Relaxed structures from a DFT study of the Σ9 (552)/(-1-12)[1-10] asymmetric tilt grain boundary in CsCl-type NiAl

They can include metastable forms and reference structures, such as a clean host or a free molecule. Learned potentials proposed many of the starting structures, and made any amorphous part.

One form of the boundary (67 Al and 67 Ni atoms), relaxed in r2SCAN:
134
Lattice="4.05 0 0 0 14.8805 0.0012 -2.025 -3.271 26.9527" pbc="T T T"
Ni 2.025 0 0
Al 2.025 7.44 0
Al 0 13.489 0.375
Ni 0 6.066 0.459
Ni 2.025 12.126 0.712
Al 2.025 4.723 0.758
Al 0 10.715 1.14
Ni 0 3.345 1.205
Al 2.025 1.903 1.582
Ni 2.025 9.34 1.626
Ni 0 0.555 1.903
Al 0 7.973 1.965
Al 2.025 14.062 2.328
Ni 2.025 6.592 2.357
Ni 0 12.672 2.667
Al 0 5.237 2.948
Ni 2.025 3.81 2.984
Al 2.025 11.344 3.014
Al 0 2.5 3.528
Ni 0 9.899 3.498
Ni 2.025 1.111 4
Al 2.025 8.431 4.021
Al 0 -0.244 4.151
Ni 0 7.234 4.349
Ni 2.025 5.65 4.667
Ni 2.025 13.284 4.714
Al 0 11.892 5.012
Ni 2.025 10.573 5.187
Al 2.025 3.117 5.39
Ni 0 1.606 5.781
Al 0 9.277 5.848
Al 0 5.227 5.855
Ni 0 13.879 6.32
Al 2.025 0.395 6.548
Al 2.025 7.031 6.695
Al 2.025 12.139 6.992
Ni 2.025 4.665 7.119
Ni 2.025 9.342 7.261
Al 0 3.271 7.826
Ni 0 0.811 8.179
Ni 0 10.824 8.163
Ni 0 5.862 8.254
Al 0 8.332 8.297
Al 0 13.246 8.469
Ni 2.025 2.539 9.162
Ni 2.025 7.444 9.28
Al 2.025 0.048 9.376
Al 2.025 4.991 9.414
Al 2.025 9.951 9.494
Ni 2.025 12.345 9.46
Al 0 1.707 10.442
Ni 0 4.127 10.471
Ni 0 -0.746 10.612
Al 0 6.634 10.57
Ni 0 9.089 10.643
Al 0 11.562 10.605
Al 2.025 3.313 11.633
Ni 2.025 0.86 11.71
Ni 2.025 5.808 11.733
Al 2.025 13.257 11.732
Al 2.025 8.265 11.758
Ni 2.025 10.765 11.778
Ni 0 2.497 12.823
Al 0 0.035 12.885
Al 0 4.972 12.855
Ni 0 7.454 12.94
Al 0 9.929 12.941
Ni 0 12.444 12.887
Al 2.025 1.682 14.012
Ni 2.025 4.158 14.013
Ni 2.025 -0.833 14.066
Al 2.025 6.64 14.098
Ni 2.025 9.115 14.13
Al 2.025 11.576 14.068
Al 0 -1.645 15.221
Ni 0 0.847 15.175
Al 0 3.347 15.195
Ni 0 5.804 15.22
Ni 0 10.751 15.243
Al 0 8.298 15.32
Al 2.025 0.05 16.348
Ni 2.025 2.523 16.31
Ni 2.025 12.358 16.341
Al 2.025 4.978 16.383
Ni 2.025 7.485 16.482
Al 2.025 9.904 16.511
Ni 0 -0.733 17.493
Al 0 1.661 17.459
Al 0 6.62 17.539
Al 0 11.564 17.577
Ni 0 4.168 17.673
Ni 0 9.073 17.791
Al 2.025 -1.634 18.483
Al 2.025 3.28 18.656
Ni 2.025 5.749 18.699
Ni 2.025 0.788 18.79
Ni 2.025 10.801 18.774
Al 2.025 8.341 19.127
Ni 0 2.27 19.692
Ni 0 6.947 19.834
Al 0 -0.527 19.961
Al 0 4.581 20.258
Al 0 11.216 20.405
Ni 2.025 -2.267 20.633
Al 2.025 2.335 21.104
Al 2.025 6.385 21.098
Ni 2.025 10.006 21.172
Al 0 8.495 21.563
Ni 0 1.039 21.766
Al 2.025 -0.28 21.941
Ni 0 -1.673 22.239
Ni 0 5.962 22.286
Ni 2.025 4.377 22.604
Al 2.025 11.855 22.802
Al 0 3.181 22.932
Ni 0 10.501 22.953
Al 2.025 9.112 23.425
Ni 2.025 1.713 23.455
Al 0 0.268 23.939
Al 2.025 6.374 24.005
Ni 0 7.801 23.969
Ni 2.025 -1.06 24.286
Al 0 -2.45 24.625
Ni 0 5.019 24.596
Al 2.025 3.639 24.988
Ni 2.025 11.057 25.05
Ni 0 2.272 25.327
Al 0 9.709 25.371
Ni 2.025 8.267 25.748
Al 2.025 0.897 25.813
Ni 0 -0.514 26.241
Al 0 6.889 26.195
Ni 2.025 5.546 26.494
Al 2.025 -1.877 26.578

One form of the boundary (67 Al and 67 Ni atoms), relaxed in r2SCAN:
134
Lattice="4.05 0 0 0 14.8805 0.0129 -2.025 -6.0086 26.8123" pbc="T T T"
Ni 2.025 0 0
Al 0 13.519 0.336
Ni 0 5.982 0.58
Ni 2.025 12.175 0.598
Al 2.025 4.612 0.968
Al 0 10.805 1.023
Ni 0 3.249 1.342
Ni 2.025 9.447 1.339
Al 2.025 1.874 1.71
Al 0 8.108 1.772
Ni 0 0.511 2.039
Ni 2.025 6.629 2.325
Al 2.025 14.013 2.297
Ni 0 12.643 2.75
Al 2.025 11.314 2.866
Al 0 5.156 2.956
Ni 2.025 3.802 3.351
Ni 0 10.007 3.462
Al 0 2.405 3.644
Al 2.025 8.622 3.741
Ni 2.025 0.917 4.038
Ni 0 7.327 3.951
Al 0 -0.438 4.371
Ni 2.025 13.103 4.531
Al 2.025 5.996 4.679
Ni 2.025 10.566 5.067
Al 0 11.867 5.323
Ni 0 4.062 5.482
Al 2.025 2.781 5.67
Ni 0 1.41 5.793
Al 0 8.919 5.788
Ni 0 6.351 6.124
Al 2.025 0.088 6.49
Ni 2.025 12.541 6.93
Ni 2.025 7.791 7.014
Al 2.025 5.253 7.097
Al 2.025 10.17 7.267
Ni 0 -0.431 7.884
Al 0 2.076 7.992
Ni 0 4.547 8.205
Al 0 11.908 8.16
Al 0 6.98 8.32
Ni 0 9.339 8.306
Al 2.025 -1.307 9.146
Ni 2.025 1.123 9.175
Al 2.025 3.614 9.273
Ni 2.025 6.08 9.428
Ni 2.025 11.118 9.387
Al 2.025 8.564 9.457
Al 0 0.318 10.309
Ni 0 2.8 10.339
Ni 0 -2.126 10.452
Al 0 5.274 10.556
Ni 0 7.755 10.615
Al 0 10.256 10.562
Ni 2.025 -0.505 11.519
Al 2.025 1.971 11.539
Ni 2.025 4.448 11.677
Ni 2.025 9.453 11.747
Al 2.025 11.911 11.654
Al 2.025 6.948 11.771
Ni 0 1.136 12.667
Al 0 -1.328 12.753
Al 0 3.608 12.78
Ni 0 6.111 12.896
Al 0 8.587 12.937
Ni 0 11.063 12.886
Ni 2.025 -2.168 13.932
Al 2.025 0.309 13.88
Ni 2.025 2.784 13.921
Al 2.025 5.287 14.037
Al 2.025 10.223 14.065
Ni 2.025 7.759 14.15
Al 0 1.947 15.047
Ni 0 -0.558 15.071
Ni 0 4.447 15.14
Al 0 -3.016 15.163
Al 0 6.925 15.278
Ni 0 9.4 15.299
Ni 2.025 1.14 16.203
Al 2.025 -1.361 16.255
Al 2.025 3.622 16.262
Ni 2.025 11.021 16.366
Ni 2.025 6.095 16.479
Al 2.025 8.577 16.509
Ni 0 -2.223 17.43
Al 0 0.331 17.361
Ni 0 2.815 17.389
Al 0 5.281 17.544
Ni 0 7.772 17.643
Al 0 10.202 17.672
Ni 2.025 -0.444 18.511
Al 2.025 1.915 18.498
Ni 2.025 4.348 18.612
Al 2.025 -3.013 18.658
Al 2.025 6.819 18.826
Ni 2.025 9.327 18.933
Al 0 -1.275 19.551
Al 0 3.642 19.72
Ni 0 1.104 19.803
Ni 0 -3.646 19.888
Al 0 8.808 20.327
Ni 2.025 2.545 20.693
Al 2.025 -0.024 21.03
Ni 2.025 7.486 21.025
Al 0 6.114 21.147
Ni 2.025 4.833 21.336
Al 2.025 -2.971 21.495
Ni 0 -1.67 21.75
Al 0 2.899 22.139
Ni 0 -4.208 22.286
Al 2.025 9.333 22.447
Ni 0 7.978 22.779
Ni 2.025 1.568 22.867
Al 0 0.274 23.077
Al 2.025 6.49 23.174
Ni 2.025 -1.112 23.356
Ni 0 5.094 23.466
Al 2.025 3.74 23.862
Al 0 -2.419 23.952
Ni 2.025 -3.748 24.068
Al 0 -5.118 24.52
Ni 0 2.266 24.493
Ni 2.025 8.384 24.779
Al 2.025 0.787 25.046
Al 0 7.021 25.107
Ni 0 -0.552 25.478
Ni 2.025 5.646 25.476
Al 2.025 -1.91 25.794
Al 0 4.283 25.85
Ni 0 -3.279 26.219
Ni 2.025 2.913 26.237
Al 2.025 -4.624 26.482
Al 0 1.432 26.812

One form of the boundary (66 Al and 66 Ni atoms), relaxed in r2SCAN:
132
Lattice="4.05 0 0 0 14.8805 0.0007 0 0.749 26.481" pbc="T T T"
Ni 0 0 0
Al 0 7.44 0
Al 2.025 13.496 0.341
Ni 2.025 6.06 0.399
Al 0 4.698 0.844
Ni 0 12.099 0.765
Al 2.025 10.755 1.108
Ni 2.025 3.326 1.239
Al 0 1.934 1.585
Ni 0 9.379 1.55
Al 2.025 7.996 1.936
Ni 2.025 0.527 2.015
Al 0 14.064 2.218
Ni 0 6.711 2.344
Ni 2.025 12.655 2.721
Al 2.025 5.273 2.753
Al 0 11.244 3.122
Ni 0 3.822 3.225
Ni 2.025 9.904 3.364
Al 2.025 2.42 3.555
Ni 0 1.031 3.87
Al 0 8.692 4.089
Ni 2.025 7.282 4.293
Ni 0 13.239 4.345
Al 2.025 14.54 4.496
Al 0 5.879 4.564
Ni 2.025 4.336 5.036
Al 2.025 11.658 5.025
Al 0 2.836 5.598
Ni 2.025 1.645 5.899
Ni 0 0.178 6.199
Ni 0 10.285 6.167
Ni 0 7.658 6.282
Al 0 12.699 6.542
Al 2.025 6.353 6.577
Ni 0 4.982 6.654
Al 2.025 9.142 7.002
Al 2.025 3.725 7.378
Ni 2.025 11.624 7.427
Al 2.025 14.472 7.412
Al 0 1.354 8.341
Ni 0 8.735 8.53
Al 0 6.258 8.562
Al 0 11.113 8.61
Ni 0 13.782 8.637
Ni 0 3.721 8.778
Ni 2.025 5.298 9.72
Al 2.025 7.802 9.65
Ni 2.025 10.234 9.664
Al 2.025 12.765 9.688
Ni 2.025 0.354 9.79
Al 2.025 2.814 9.828
Ni 0 1.991 10.827
Ni 0 6.99 10.855
Al 0 9.459 10.872
Ni 0 11.975 10.887
Al 0 14.432 10.934
Al 0 4.528 10.986
Ni 2.025 8.641 12.037
Al 2.025 11.106 12.014
Al 2.025 1.202 12.084
Ni 2.025 3.706 12.141
Al 2.025 6.176 12.078
Ni 2.025 13.582 12.09
Ni 0 0.375 13.24
Al 0 2.851 13.236
Al 0 7.815 13.24
Ni 0 10.293 13.191
Al 0 12.779 13.245
Ni 0 5.338 13.29
Ni 2.025 11.925 14.34
Ni 2.025 2.049 14.391
Ni 2.025 6.989 14.444
Al 2.025 9.455 14.403
Al 2.025 14.429 14.397
Al 2.025 4.525 14.467
Al 0 1.198 15.547
Al 0 11.103 15.495
Ni 0 3.656 15.594
Al 0 6.172 15.609
Ni 0 8.641 15.625
Ni 0 13.639 15.654
Al 2.025 12.817 16.653
Ni 2.025 15.277 16.691
Al 2.025 2.866 16.793
Ni 2.025 5.397 16.817
Al 2.025 7.828 16.831
Ni 2.025 10.333 16.761
Ni 0 11.91 17.703
Ni 0 1.848 17.844
Al 0 4.518 17.871
Al 0 9.373 17.919
Ni 0 6.896 17.951
Al 0 14.277 18.14
Al 2.025 1.159 19.069
Ni 2.025 4.007 19.054
Al 2.025 11.906 19.103
Al 2.025 6.489 19.479
Ni 0 10.649 19.827
Al 0 2.932 19.939
Al 2.025 9.278 19.904
Ni 0 7.973 20.199
Ni 0 0.573 20.282
Ni 0 5.345 20.314
Ni 2.025 13.986 20.582
Al 0 12.795 20.883
Ni 2.025 11.295 21.445
Al 2.025 3.972 21.456
Al 0 9.752 21.917
Al 2.025 1.09 21.985
Ni 0 2.392 22.136
Ni 2.025 8.349 22.188
Al 0 6.939 22.392
Ni 0 14.599 22.611
Al 2.025 13.211 22.926
Ni 2.025 5.727 23.117
Ni 0 11.808 23.256
Al 0 4.387 23.359
Al 2.025 10.358 23.728
Ni 2.025 2.976 23.76
Ni 0 8.92 24.137
Al 0 1.567 24.263
Al 2.025 7.635 24.545
Ni 2.025 15.104 24.466
Ni 0 6.252 24.931
Al 0 13.697 24.896
Ni 2.025 12.305 25.242
Al 2.025 4.876 25.373
Al 0 10.933 25.637
Ni 0 3.531 25.716
Al 2.025 2.135 26.14
Ni 2.025 9.57 26.082
